Relaxed structures: amorphous Fe74Sc14B12

A learned potential made each cell by melting and quenching, and DFT then relaxed it at 0 K.

A cell of the glass, with its volume free (12 B, 74 Fe and 14 Sc atoms), relaxed in r2SCAN:
100
Lattice="10.7882 0 0 0 10.7882 0 0 0 10.7882" pbc="T T T"
Fe 7.65 6.614 0.149
Fe 1.446 6.951 0.101
Fe 3.524 3.305 0.169
Fe 3.119 0.549 0.314
B 0.996 0.879 0.276
Fe 6.161 4.497 0.297
B 8.752 1.039 0.404
Fe 5.292 1.583 0.591
Fe 10.191 2.466 0.683
Fe 7.45 2.511 0.768
Fe 1.367 4.565 0.77
Fe 8.748 4.579 0.876
Sc 3.95 5.913 0.857
Fe 3.272 8.597 0.888
Fe 10.212 10.493 1.187
Fe 5.979 8.248 1.254
Fe 7.106 10.632 1.252
Fe 10.172 6.595 1.371
Fe 8.523 8.613 1.35
Fe 1.564 2.247 1.702
B 3.671 2.016 1.843
Fe 0.684 8.535 1.914
Fe 4.562 10.372 2.209
Fe 5.021 3.658 2.251
Fe 6.128 5.93 2.348
Fe 1.896 10.665 2.262
Fe 2.003 6.531 2.524
Fe 6.092 1.537 2.817
Fe 7.465 3.769 2.764
Sc 10.59 4.309 2.885
B 2.618 8.811 2.917
Sc 8.972 1.224 3.026
Fe 2.712 3.889 2.975
Fe 4.481 7.806 3.06
Sc 8.287 6.457 3.349
Fe 9.526 9.267 3.332
Fe 3.192 1.4 3.693
Sc 6.815 9.47 3.674
Fe 4.288 5.452 3.919
Fe 0.053 7.135 3.871
B 5.073 0.64 4.379
Fe 3.709 9.866 4.477
Fe 4.764 2.97 4.627
Fe 8.706 3.188 4.694
Fe 1.733 5.535 4.709
Fe 2.686 7.709 4.747
Sc 0.815 9.843 4.666
Fe 6.55 4.618 4.803
Sc 0.863 2.252 5.009
Fe 5.986 7.126 4.983
Fe 6.86 1.71 5.126
Fe 9.107 8.036 5.388
B 4.002 6.513 5.643
Fe 8.746 10.538 5.612
Sc 9.911 5.125 5.811
Fe 6.122 10.315 5.933
Fe 0.764 7.35 6.137
Sc 2.89 4.16 6.445
Sc 3.679 0.83 6.544
Fe 4.524 8.485 6.496
Fe 9.237 1.891 6.557
Fe 5.302 5.429 6.745
Fe 7.505 6.245 6.792
Fe 7.626 3.749 6.9
Fe 2.178 9.299 6.868
Fe 5.297 3.081 7.043
Fe 10.294 9.212 7.182
Fe 0.355 0.672 7.298
Fe 7.526 8.564 7.291
Fe 2.998 6.782 7.381
Fe 6.827 1.33 7.494
B 1.738 2.108 7.547
B 0.901 5.71 7.494
Fe 0.341 3.524 7.55
Fe 9.663 6.974 7.566
Fe 5.705 9.917 8.189
Fe 8.536 10.535 8.216
Fe 3.272 2.85 8.639
Fe 1.154 7.545 8.582
B 0.961 9.67 8.579
B 7.954 7.033 8.824
Fe 2.101 0.593 8.941
Fe 7.14 5.083 8.922
Fe 4.408 4.895 8.983
Sc 5.429 7.313 9.022
Fe 4.598 0.973 9.111
Sc 8.86 2.597 9.118
Fe 3.214 9.096 9.055
Fe 2.045 5.063 9.195
Fe 5.999 2.963 9.288
B 3.031 6.899 9.492
Fe 10.409 0.366 9.617
Sc 10.189 5.307 9.567
Fe 6.99 0.674 9.821
Fe 1.133 2.715 9.81
Sc 9.893 8.338 9.882
Fe 7.286 8.901 9.916
B 8.658 10.263 10.544
Fe 1.37 9.615 10.625
Fe 5.11 9.895 10.565

A cell of the glass, with its volume free (12 B, 74 Fe and 14 Sc atoms), relaxed in r2SCAN:
100
Lattice="10.7833 0 0 0 10.7833 0 0 0 10.7833" pbc="T T T"
Fe 6.962 7.651 0.013
Fe 1.102 3.251 0.15
Fe 1.813 0.725 0.241
Fe 4.528 8.426 0.443
Fe 4.947 3.943 0.504
B 10.717 4.936 0.57
Fe 6.852 10.165 0.608
Fe 9.475 3.323 0.825
Sc 2.857 5.397 1.16
Fe 5.57 6.199 1.299
Fe 7.768 1.813 1.414
Fe 8.989 8.227 1.449
B 7.675 6.396 1.455
Fe 0.46 6.716 1.493
Sc 4.101 0.094 1.722
Sc 0.886 9.362 1.674
Fe 2.579 2.444 1.85
Fe 0.213 1.556 1.95
Fe 7.101 4.188 2.026
Fe 9.316 5.384 2.144
Fe 8.869 10.539 2.377
Fe 0.671 4.167 2.514
Fe 4.966 2.939 2.609
Sc 6.293 8.472 2.647
Fe 3.566 8.188 2.931
Fe 1.96 0.367 3.196
Sc 6.621 0.713 3.442
Fe 1.871 6.374 3.466
Fe 2.973 4.007 3.577
Fe 7.986 6.694 3.599
Fe 10.313 7.672 3.594
Sc 9.248 2.614 3.655
B 8.051 4.711 3.806
Sc 5.143 5.738 3.958
Fe 10.601 0.157 4.087
Fe 3.562 1.653 4.184
Fe 6.626 3.3 4.322
Fe 1.605 8.934 4.261
Fe 8.387 9.049 4.279
Fe 1.19 2.512 4.386
Fe 10.041 5.143 4.547
B 1.307 4.693 4.59
B 4.978 8.317 4.747
B 4.55 3.362 4.793
Fe 3.833 10.061 4.868
Fe 3.23 7.36 5.269
Fe 8.629 0.348 5.481
Fe 6.745 7.566 5.496
Fe 6.31 9.848 5.516
Fe 0.835 6.723 5.637
Fe 5.636 1.501 5.664
Fe 3.135 4.981 5.684
Fe 7.413 5.242 5.676
Fe 10.443 9.096 5.694
Fe 9.081 7.133 5.845
Fe 1.583 0.402 5.865
Fe 10.374 1.87 6.197
Fe 7.863 2.586 6.256
Fe 5.499 3.883 6.49
Fe 5.185 6.152 6.815
Fe 1.9 8.861 6.785
B 3.317 10.366 6.826
B 7.1 0.487 6.919
Fe 9.375 4.944 6.906
Fe 4.649 8.424 6.852
Sc 3.416 2.235 7.046
Sc 0.992 4.365 7.094
Fe 8.265 9.298 7.124
B 3.825 4.767 7.638
Fe 5.164 10.603 7.553
Fe 2.598 6.592 7.68
Fe 10.641 10.338 7.678
B 9.404 3.063 7.77
Fe 8.859 1.065 7.913
Fe 7.412 4.166 8.047
Sc 10.642 7.46 8.094
Fe 6.109 1.903 8.171
Sc 7.631 6.749 8.198
Fe 2.553 0.089 8.605
Sc 0.662 1.912 8.779
Fe 3.394 8.663 8.822
Fe 5.207 3.844 8.973
Fe 5.992 8.777 8.964
Fe 7.213 10.778 9.154
Fe 2.701 4.203 9.251
Fe 9.789 4.413 9.351
Sc 4.708 6.341 9.512
Fe 8.113 2.608 9.666
Fe 8.842 8.87 9.705
Fe 0.909 9.528 9.659
Fe 0.982 5.765 9.822
Fe 4.642 10.648 9.925
Fe 3.5 2.131 10.046
Fe 7.259 4.928 10.539
Fe 9.256 6.384 10.631
Fe 2.123 7.658 10.569
B 10.666 7.919 10.6
B 2.81 9.705 10.578
Sc 9.628 0.42 10.669
Fe 5.942 1.788 10.729

A cell of the glass, with its volume free (12 B, 74 Fe and 14 Sc atoms), relaxed in r2SCAN:
100
Lattice="10.8029 0 0 0 10.8029 0 0 0 10.8029" pbc="T T T"
Fe 0.131 3.72 0.058
B 7.486 9.285 0.155
Fe 8.665 0.159 0.27
Fe 0.113 1.277 0.435
Fe 2.369 2.258 0.546
B 4.082 7.156 0.484
Fe 7.375 6.085 0.699
Fe 5.92 10.592 0.689
Fe 0.495 7.299 0.946
Fe 0.017 9.629 0.901
Fe 8.783 7.965 1.046
Fe 6.016 8.078 1.034
B 4.498 4.075 1.063
Fe 4.988 2.112 1.239
Fe 9.711 5.605 1.247
B 3.684 0.382 1.298
Fe 9.123 2.562 1.296
Sc 2.13 4.957 1.632
Fe 5.052 5.892 1.866
Sc 2.835 8.539 1.892
Fe 1.582 0.295 2.035
Fe 7.375 1.208 2.086
Sc 7.045 3.902 2.339
Fe 0.541 2.633 2.459
Fe 9.854 0.295 2.629
Fe 3.032 1.967 2.756
Fe 5.262 0.35 2.905
Sc 7.41 9.477 3.046
Fe 7.597 6.668 3.117
Fe 4.375 3.893 3.209
Fe 9.857 7.968 3.224
Fe 1.135 6.885 3.345
Fe 5.209 7.72 3.507
Sc 10.206 4.911 3.555
Fe 3.218 10.403 3.617
Fe 9.253 2.349 3.701
Fe 0.905 9.575 3.759
Fe 3.346 5.968 3.89
Fe 1.99 3.686 4.236
Fe 1.13 1.154 4.397
Fe 5.783 5.431 4.571
Sc 7.125 1.368 4.797
Fe 2.692 8.218 4.796
B 0.467 7.945 4.958
Sc 4.146 1.745 5.062
Fe 5.071 9.575 5.11
Sc 9.57 9.889 5.404
Fe 10.655 2.919 5.501
Fe 9.419 6.956 5.542
Fe 7.019 7.629 5.467
Sc 8.158 4.482 5.569
Fe 4.502 7.072 5.799
Fe 3.723 4.399 5.884
Sc 1.321 5.768 5.897
Fe 2.714 10.577 5.852
Fe 6.002 3.228 6.444
Fe 7.029 10.136 6.494
Fe 1.871 2.584 6.599
Fe 1.276 8.803 6.671
B 3.731 8.959 6.711
Fe 0.561 0.361 6.778
Fe 8.753 2.186 6.841
Fe 4.842 10.683 7.391
Fe 5.713 8.29 7.549
Fe 8.449 8.541 7.515
Fe 8.178 6.246 7.58
B 10.601 1.877 7.743
Fe 4.003 2.302 7.658
Sc 5.437 5.344 7.749
Fe 6.651 1.416 7.841
B 10.493 9.43 7.843
Fe 10.63 7.317 7.926
Fe 8.944 0.113 7.983
Sc 10.377 4.322 8.049
Fe 2.626 4.31 8.121
Sc 2.916 7.065 8.082
Fe 2.547 10.62 8.202
Fe 7.565 3.771 8.325
B 5.7 2.917 8.835
Fe 1.468 2.144 9.057
Fe 6.831 10.187 9.144
Fe 0.146 0.119 9.24
Fe 9.351 2.129 9.44
B 7.372 5.64 9.421
Fe 7.35 7.793 9.537
Fe 1.183 8.632 9.619
Fe 4.584 0.932 9.692
Fe 9.445 9.028 9.7
Fe 1.11 5.917 9.799
Fe 9.47 6.414 9.829
Sc 4.262 9.083 9.809
Fe 3.993 3.216 9.938
Fe 5.49 6.63 9.924
B 1.991 4.004 10.035
Fe 3.563 5.441 10.285
Fe 6.027 4.322 10.43
Fe 6.974 2.027 10.481
Fe 8.507 4.163 10.486
Fe 2.181 10.762 10.564
B 2.496 7.232 10.66

A cell of the glass, with its volume free (12 B, 74 Fe and 14 Sc atoms), relaxed in r2SCAN:
100
Lattice="10.8126 0 0 0 10.8126 0 0 0 10.8126" pbc="T T T"
Sc 6.335 7.042 0.205
Fe 5.516 1.404 0.403
Fe 1.057 8.863 0.411
Fe 9.727 10.352 0.354
Fe 1.917 6.307 0.483
Fe 8.876 6.307 0.49
B 0.012 7.049 0.626
B 6.918 3.163 0.741
B 1.095 0.112 0.789
Fe 3.582 7.896 0.853
Fe 8.002 1.343 0.986
Fe 3.458 2.685 1.105
B 1.258 3.085 1.147
Fe 10.398 1.603 1.42
Fe 8.907 3.67 1.394
Fe 7.625 9.048 1.459
Fe 5.252 9.53 1.493
Fe 4.277 5.21 1.621
Fe 9.751 8.309 1.803
Fe 6.896 4.904 1.982
Fe 10.392 5.736 2.24
Fe 2.689 9.822 2.16
Fe 5.664 2.888 2.292
Fe 2.019 4.548 2.311
Fe 4.245 0.922 2.418
Fe 1.813 1.448 2.409
B 2.991 6.534 2.465
Fe 1.202 7.579 2.506
Fe 0.365 10.111 2.542
Fe 6.622 0.355 2.687
Fe 8.084 6.797 2.751
Fe 5.301 7.118 2.835
Fe 8.942 10.621 2.795
Fe 10.793 3.359 2.936
Fe 8.326 2.313 3.348
B 5.338 4.775 3.423
Fe 3.672 3.25 3.668
Fe 8.787 4.698 3.798
Fe 3.164 8.144 3.783
Fe 4.821 9.917 3.829
B 6.726 3.795 3.909
Fe 10.728 1.01 4.208
Sc 7.098 8.819 4.15
Fe 3.804 5.845 4.413
Sc 10.046 8.104 4.433
Fe 3.108 0.705 4.526
Fe 5.707 1.781 4.467
Fe 1.555 2.686 4.64
Sc 0.838 5.447 4.603
Fe 1.498 9.758 4.637
Fe 6.679 5.946 4.744
Sc 8.277 0.572 5.346
Fe 9.955 3.265 5.396
B 3.482 9.486 5.447
Fe 4.986 7.969 5.484
Fe 5.261 4.129 5.558
Fe 7.546 3.312 5.704
Fe 8.916 5.601 6.029
Fe 5.05 10.71 6.042
B 1.102 3.587 6.349
Fe 2.738 4.789 6.351
Fe 10.645 9.86 6.402
B 6.249 1.625 6.523
Sc 2.183 7.566 6.519
Sc 3.719 2.317 6.55
B 6.92 5.054 6.779
Fe 4.862 6.089 6.872
Fe 10.231 7.468 7.149
Sc 7.451 7.627 7.126
Sc 10.741 1.649 7.329
Fe 6.932 10.197 7.294
Fe 0.072 5.028 7.392
Sc 2.451 10.543 7.506
Fe 7.979 1.462 7.766
Fe 6.109 3.34 7.832
Fe 8.634 3.817 7.946
B 0.473 8.911 8.211
Fe 1.77 3.355 8.323
Fe 4.066 4.388 8.335
Sc 4.745 8.555 8.29
Fe 9.286 10.147 8.315
Fe 5.374 0.825 8.355
Fe 6.307 5.617 8.724
Fe 2.106 5.792 8.658
Fe 8.857 6.1 8.751
Fe 2.286 8.278 9.316
Fe 3.77 2.248 9.423
Fe 0.268 7.046 9.361
Fe 0.588 10.532 9.46
Fe 7.074 2.29 9.706
Fe 9.467 1.657 9.764
Fe 4.072 6.253 9.93
Fe 9.166 8.318 9.945
Sc 7.12 10.288 9.985
Sc 10.69 4.38 10.231
Fe 1.347 1.852 10.336
Fe 7.773 4.509 10.251
Fe 2.622 4.202 10.458
Sc 3.376 10.639 10.542
Fe 5.275 4.062 10.559
